Relaxed crystal structures

IrP3 (Im-3), relaxed in r2SCAN:
{"group": "Im-3", "cell": {"a": 8.043}, "sites": [["Ir", "8c", 0.25, 0.25, 0.25], ["P", "24g", 0, 0.3542, 0.1392]]}

Ir2Te3 (Pbcn), relaxed in r2SCAN:
{"group": "Pbcn", "cell": {"a": 9.589, "b": 6.791, "c": 6.907}, "sites": [["Ir", "8d", 0.1084, 0.2515, 0.0308], ["Te", "8d", 0.1501, 0.3896, 0.3939], ["Te", "4c", 0, 0.9576, 0.25]]}

IrP2 (P21/c), relaxed in r2SCAN:
{"group": "P2_1/c", "cell": {"a": 5.771, "b": 5.806, "c": 5.87, "beta": 111.32}, "sites": [["Ir", "4e", 0.2721, 0.0011, 0.2915], ["P", "4e", 0.3345, 0.3765, 0.1881], ["P", "4e", 0.1578, 0.6183, 0.3702]]}

IrPTe (Pca21), relaxed in r2SCAN:
{"group": "Pca2_1", "cell": {"a": 6.064, "b": 6.101, "c": 6.055}, "sites": [["Ir", "4a", 0.9799, 0.2772, 0.012], ["P", "4a", 0.378, 0.6185, 0.3823], ["Te", "4a", 0.6163, 0.8592, 0.6206]]}
